Relaxed structures from a DFT study of these cases:
- Sb in place of one Si atom in the top plane of the Si-terminated IrSi(011) surface; axes b < a < c
- Sb in place of one Si atom 1.5 Å below the Si-terminated IrSi(011) surface; axes b < a < c
- Sb in place of one Si atom 2.7 Å below the Si-terminated IrSi(011) surface; axes b < a < c
- Sb in place of one Si atom 4.5 Å below the Si-terminated IrSi(011) surface; axes b < a < c

They can include metastable forms, forms that only their symmetry keeps from distorting, and reference structures, such as a clean host or a free molecule. Many lattices were held, and may come from another functional. Learned potentials proposed many of the starting structures, and made any amorphous part.

A slab (32 Ir, 1 Sb and 31 Si atoms), relaxed in rev-vdW-DF2 with the first 20 atoms held:
64
Lattice="9.0045 0 0 -2.1388 8.7468 0 0 0 24.1" pbc="T T F"
Si 1.628 0.965 5.5
Si 7.384 2.563 5.5
Si 5.061 5.339 5.5
Si 1.812 6.936 5.5
Ir 3.87 0.513 6.288
Ir 8.356 0.492 6.288
Ir 2.784 4.865 6.288
Ir 7.303 4.887 6.288
Ir 0.675 2.987 6.55
Ir 5.194 3.008 6.55
Ir -0.377 7.381 6.55
Ir 4.108 7.36 6.55
Si 6.166 0.937 7.338
Si 2.918 2.535 7.338
Si 0.594 5.311 7.338
Si 6.351 6.908 7.338
Si 2.835 0.018 8.418
Si 8.591 1.615 8.418
Si 6.268 4.391 8.418
Si 3.02 5.989 8.418
Ir -0.477 3.93 9.247
Ir 4.003 3.907 9.244
Ir -1.57 8.278 9.248
Ir 2.959 8.303 9.243
Ir 1.88 2.025 9.46
Ir 6.413 2.066 9.455
Ir 0.846 6.437 9.469
Ir 5.32 6.401 9.476
Si 4.143 1.594 10.213
Si 1.797 4.341 10.229
Si -1.427 5.966 10.23
Si 5.229 8.728 10.238
Si 0.722 0.72 11.337
Si 7.403 3.488 11.335
Si 4.159 5.112 11.332
Si 1.836 7.875 11.331
Ir 0.641 3.043 12.122
Ir 5.12 3.03 12.096
Ir -0.435 7.394 12.129
Ir 4.069 7.431 12.136
Ir 3.004 1.161 12.267
Ir 7.531 1.177 12.306
Ir 6.452 5.521 12.297
Ir 1.961 5.551 12.29
Si 5.239 0.725 13.135
Si 2.914 3.471 13.11
Si -0.301 5.068 13.124
Si 6.369 7.857 13.116
Si -0.386 2.57 14.33
Si 5.364 4.186 14.253
Si 2.993 6.896 14.28
Si -0.146 8.56 14.271
Ir 6.313 2.038 14.929
Ir 1.923 2.111 14.884
Ir 0.709 6.405 14.887
Ir 5.324 6.534 14.889
Ir 3.172 4.639 15.129
Ir 7.563 4.582 15.121
Ir 4.218 0.197 15.215
Ir 8.767 0.268 15.166
Si 4.118 2.559 15.812
Si -1.437 6.915 15.807
Si 4.334 8.506 15.783
Sb 0.855 4.119 16.501

A slab (32 Ir, 1 Sb and 31 Si atoms), relaxed in rev-vdW-DF2 with the first 20 atoms held:
64
Lattice="9.0045 0 0 -2.1388 8.7468 0 0 0 24.1" pbc="T T F"
Si 1.628 0.965 5.5
Si 7.384 2.563 5.5
Si 5.061 5.339 5.5
Si 1.812 6.936 5.5
Ir 3.87 0.513 6.288
Ir 8.356 0.492 6.288
Ir 2.784 4.865 6.288
Ir 7.303 4.887 6.288
Ir 0.675 2.987 6.55
Ir 5.194 3.008 6.55
Ir -0.377 7.381 6.55
Ir 4.108 7.36 6.55
Si 6.166 0.937 7.338
Si 2.918 2.535 7.338
Si 0.594 5.311 7.338
Si 6.351 6.908 7.338
Si 2.835 0.018 8.418
Si 8.591 1.615 8.418
Si 6.268 4.391 8.418
Si 3.02 5.989 8.418
Ir -0.481 3.934 9.238
Ir 4.005 3.898 9.244
Ir -1.572 8.278 9.232
Ir 2.948 8.303 9.274
Ir 1.874 2.03 9.433
Ir 0.845 6.436 9.442
Ir 6.403 2.059 9.458
Ir 5.316 6.394 9.465
Si 4.108 1.584 10.243
Si 1.807 4.355 10.222
Si -1.416 5.985 10.238
Si 5.237 8.719 10.223
Si 7.385 3.479 11.318
Si 4.159 5.078 11.338
Si 0.765 0.677 11.355
Si 1.837 7.824 11.366
Ir 0.644 3.027 12.035
Ir 5.122 2.995 12.1
Ir -0.429 7.324 12.119
Ir 4.094 7.408 12.123
Ir 3.002 1.104 12.29
Ir 7.558 1.144 12.292
Ir 1.981 5.513 12.335
Ir 6.437 5.502 12.286
Si 5.24 0.684 13.103
Si 2.869 3.373 13.139
Si -0.291 5.058 13.081
Si 6.447 7.879 13.13
Si -0.299 2.474 14.225
Si 5.403 4.191 14.215
Si 2.977 6.918 14.236
Ir 6.342 2.026 14.828
Ir 5.284 6.539 14.823
Ir 0.737 6.425 14.903
Ir 7.652 4.519 15.099
Ir 3.195 4.611 15.106
Ir 4.227 0.179 15.248
Ir 8.746 0.277 15.26
Ir 1.856 2.132 15.258
Si -1.478 6.862 15.469
Si 4.216 2.571 15.756
Si 0.891 4.203 15.798
Si 4.331 8.529 15.79
Sb -0.071 8.697 16.806

A slab (32 Ir, 1 Sb and 31 Si atoms), relaxed in rev-vdW-DF2 with the first 20 atoms held:
64
Lattice="9.0045 0 0 -2.1388 8.7468 0 0 0 24.1" pbc="T T F"
Si 1.628 0.965 5.5
Si 7.384 2.563 5.5
Si 5.061 5.339 5.5
Si 1.812 6.936 5.5
Ir 3.87 0.513 6.288
Ir 8.356 0.492 6.288
Ir 2.784 4.865 6.288
Ir 7.303 4.887 6.288
Ir 0.675 2.987 6.55
Ir 5.194 3.008 6.55
Ir -0.377 7.381 6.55
Ir 4.108 7.36 6.55
Si 6.166 0.937 7.338
Si 2.918 2.535 7.338
Si 0.594 5.311 7.338
Si 6.351 6.908 7.338
Si 2.835 0.018 8.418
Si 8.591 1.615 8.418
Si 6.268 4.391 8.418
Si 3.02 5.989 8.418
Ir -0.479 3.934 9.228
Ir -1.569 8.285 9.245
Ir 2.957 8.313 9.204
Ir 4.003 3.927 9.257
Ir 0.842 6.437 9.414
Ir 1.89 2.051 9.468
Ir 6.423 2.063 9.451
Ir 5.316 6.413 9.476
Si 4.168 1.595 10.199
Si -1.439 5.926 10.22
Si 1.799 4.384 10.292
Si 5.219 8.725 10.283
Si 0.767 0.722 11.33
Si 1.933 7.802 11.319
Si 7.483 3.443 11.358
Si 4.218 5.059 11.378
Ir -0.397 7.354 11.927
Ir 5.201 2.998 12.123
Ir 3.098 1.149 12.248
Ir 0.69 2.999 12.168
Ir 4.105 7.349 12.238
Ir 6.538 5.477 12.342
Ir 7.603 1.09 12.391
Ir 2.023 5.469 12.441
Si 6.411 7.761 13.197
Si 5.313 0.675 13.265
Si 3.013 3.397 13.254
Si -0.235 5.04 13.259
Si 5.652 3.977 14.32
Sb 0.142 8.323 14.279
Si -0.146 2.339 14.356
Si 3.243 6.686 14.422
Ir 5.589 6.3 15.05
Ir 6.6 1.85 15.12
Ir 2.148 2.001 15.182
Ir 8.951 0.067 15.322
Ir 3.456 4.434 15.336
Ir 7.87 4.36 15.345
Ir 1.04 6.14 15.313
Ir 4.554 0.004 15.463
Si 4.435 2.378 15.928
Si 1.115 3.897 15.998
Si -1.236 6.677 16.024
Si 4.616 8.274 15.958

A slab (32 Ir, 1 Sb and 31 Si atoms), relaxed in rev-vdW-DF2 with the first 20 atoms held:
64
Lattice="9.0045 0 0 -2.1388 8.7468 0 0 0 24.1" pbc="T T F"
Si 1.628 0.965 5.5
Si 7.384 2.563 5.5
Si 5.061 5.339 5.5
Si 1.812 6.936 5.5
Ir 3.87 0.513 6.288
Ir 8.356 0.492 6.288
Ir 2.784 4.865 6.288
Ir 7.303 4.887 6.288
Ir 0.675 2.987 6.55
Ir 5.194 3.008 6.55
Ir -0.377 7.381 6.55
Ir 4.108 7.36 6.55
Si 6.166 0.937 7.338
Si 2.918 2.535 7.338
Si 0.594 5.311 7.338
Si 6.351 6.908 7.338
Si 2.835 0.018 8.418
Si 8.591 1.615 8.418
Si 6.268 4.391 8.418
Si 3.02 5.989 8.418
Ir -0.486 3.925 9.246
Ir 3.999 3.917 9.221
Ir -1.582 8.286 9.209
Ir 2.943 8.308 9.203
Ir 5.315 6.412 9.443
Ir 1.908 2.01 9.458
Ir 6.395 2.064 9.458
Ir 0.835 6.428 9.476
Si 1.812 4.326 10.22
Si 4.151 1.589 10.278
Si -1.45 5.968 10.31
Si 5.236 8.721 10.276
Si 7.461 3.42 11.349
Si 4.33 5.005 11.335
Si 1.998 7.776 11.335
Si 0.84 0.587 11.357
Ir 0.662 2.95 12.053
Ir 5.303 2.914 12.24
Ir -0.318 7.316 12.236
Ir 4.206 7.278 12.217
Ir 2.006 5.519 12.261
Ir 3.189 0.966 12.371
Ir 7.667 1.017 12.389
Ir 6.591 5.421 12.452
Si 5.415 0.562 13.238
Si -0.171 4.975 13.222
Si 6.503 7.745 13.27
Sb 2.956 3.372 13.35
Si -0.068 2.306 14.345
Si 3.294 6.635 14.399
Si 0.109 8.36 14.423
Si 5.686 3.993 14.452
Ir 6.615 1.826 15.052
Ir 1.042 6.18 15.088
Ir 5.612 6.297 15.159
Ir -1.059 4.346 15.313
Ir 2.352 8.733 15.328
Ir 0.03 0.059 15.369
Ir 2.164 1.88 15.392
Ir 3.497 4.447 15.607
Si -1.143 6.698 15.92
Si 4.596 8.296 15.916
Si 4.482 2.311 16.029
Si 1.154 3.923 16.045

A slab (32 Ir, 1 Sb and 31 Si atoms), relaxed in rev-vdW-DF2 with the first 20 atoms held:
64
Lattice="9.0045 0 0 -2.1388 8.7468 0 0 0 24.1" pbc="T T F"
Si 1.628 0.965 5.5
Si 7.384 2.563 5.5
Si 5.061 5.339 5.5
Si 1.812 6.936 5.5
Ir 3.87 0.513 6.288
Ir 8.356 0.492 6.288
Ir 2.784 4.865 6.288
Ir 7.303 4.887 6.288
Ir 0.675 2.987 6.55
Ir 5.194 3.008 6.55
Ir -0.377 7.381 6.55
Ir 4.108 7.36 6.55
Si 6.166 0.937 7.338
Si 2.918 2.535 7.338
Si 0.594 5.311 7.338
Si 6.351 6.908 7.338
Si 2.835 0.018 8.418
Si 8.591 1.615 8.418
Si 6.268 4.391 8.418
Si 3.02 5.989 8.418
Ir -1.602 8.278 9.053
Ir -0.502 3.918 9.244
Ir 4.004 3.929 9.228
Ir 2.904 8.288 9.25
Ir 1.896 2.078 9.396
Ir 6.401 2.03 9.466
Ir 0.811 6.425 9.465
Ir 5.331 6.4 9.47
Si 1.825 4.371 10.341
Si -1.422 5.937 10.336
Si 5.193 8.697 10.323
Si 4.128 1.581 10.366
Sb 1.054 0.466 11.382
Si 7.655 3.308 11.4
Si 4.417 4.878 11.396
Si 2.105 7.642 11.419
Ir 5.422 2.845 12.289
Ir 0.848 2.901 12.339
Ir 4.328 7.192 12.258
Ir -0.054 7.093 12.439
Ir 7.752 0.942 12.502
Ir 2.265 5.283 12.499
Ir 6.732 5.34 12.476
Ir 3.41 0.928 12.58
Si 3.226 3.263 13.324
Si 5.58 0.465 13.354
Si -0.074 4.842 13.361
Si 6.567 7.588 13.388
Si -0.049 2.22 14.491
Si 5.782 3.886 14.468
Si 3.417 6.595 14.451
Si 0.209 8.282 14.532
Ir 1.127 6.111 15.146
Ir 6.708 1.729 15.205
Ir 2.275 1.853 15.171
Ir 5.713 6.19 15.243
Ir 3.556 4.346 15.416
Ir 2.446 8.643 15.423
Ir -2.011 8.708 15.429
Ir -1.007 4.267 15.455
Si 4.523 2.254 15.99
Si 1.266 3.844 15.997
Si -1.038 6.617 16.017
Si 4.693 8.192 16.027
